Relaxed crystal structures

HfPdAg (I4mm), relaxed in r2SCAN:
{"group": "I4mm", "cell": {"a": 3.47, "c": 8.75}, "sites": [["Hf", "2a", 0, 0, 0], ["Pd", "2a", 0, 0, 0.3471], ["Ag", "2a", 0, 0, 0.6752]]}

CaHf2Pd2 (I4/mmm), relaxed in r2SCAN:
{"group": "I4/mmm", "cell": {"a": 3.318, "c": 18.567}, "sites": [["Ca", "2a", 0, 0, 0], ["Pd", "4e", 0, 0, 0.3847], ["Hf", "4e", 0, 0, 0.1954]]}

BaHf2Pd2 (I4/mmm), no spin, relaxed in r2SCAN:
{"group": "I4/mmm", "cell": {"a": 3.41, "c": 19.536}, "sites": [["Ba", "2a", 0, 0, 0], ["Pd", "4e", 0, 0, 0.3705], ["Hf", "4e", 0, 0, 0.1989]]}

SrHf2Pd2 (I4/mmm), relaxed in r2SCAN:
{"group": "I4/mmm", "cell": {"a": 3.376, "c": 19.009}, "sites": [["Sr", "2a", 0, 0, 0], ["Pd", "4e", 0, 0, 0.3767], ["Hf", "4e", 0, 0, 0.1972]]}

CaHfPd2 (P4/mmm), relaxed in r2SCAN:
{"group": "P4/mmm", "cell": {"a": 3.358, "c": 7.178}, "sites": [["Hf", "1a", 0, 0, 0], ["Ca", "1b", 0, 0, 0.5], ["Pd", "2h", 0.5, 0.5, 0.2034]]}

CaHf3Pd2 (P4/mmm), no spin, relaxed in r2SCAN:
{"group": "P4/mmm", "cell": {"a": 3.31, "c": 11.423}, "sites": [["Ca", "1a", 0, 0, 0], ["Pd", "2h", 0.5, 0.5, 0.1898], ["Hf", "2g", 0, 0, 0.3176], ["Hf", "1d", 0.5, 0.5, 0.5]]}

NaHf2Pd2 (I4/mmm), no spin, relaxed in r2SCAN:
{"group": "I4/mmm", "cell": {"a": 3.29, "c": 18.508}, "sites": [["Na", "2a", 0, 0, 0], ["Pd", "4e", 0, 0, 0.3842], ["Hf", "4e", 0, 0, 0.1947]]}

CaHf2Pt2 (I4/mmm), no spin, relaxed in r2SCAN:
{"group": "I4/mmm", "cell": {"a": 3.357, "c": 18.186}, "sites": [["Ca", "2a", 0, 0, 0], ["Pt", "4e", 0, 0, 0.3829], ["Hf", "4e", 0, 0, 0.1933]]}

CaHf4Pd3 (P4/mmm), relaxed in r2SCAN:
{"group": "P4/mmm", "cell": {"a": 3.302, "c": 14.635}, "sites": [["Ca", "1a", 0, 0, 0], ["Pd", "2h", 0.5, 0.5, 0.1454], ["Hf", "2g", 0, 0, 0.2487], ["Hf", "2h", 0.5, 0.5, 0.3852], ["Pd", "1b", 0, 0, 0.5]]}

CaHfZrPd2 (I4mm), relaxed in r2SCAN:
{"group": "I4mm", "cell": {"a": 3.341, "c": 18.571}, "sites": [["Ca", "2a", 0, 0, 0], ["Pd", "2a", 0, 0, 0.386], ["Pd", "2a", 0, 0, 0.6158], ["Hf", "2a", 0, 0, 0.1938], ["Zr", "2a", 0, 0, 0.8046]]}
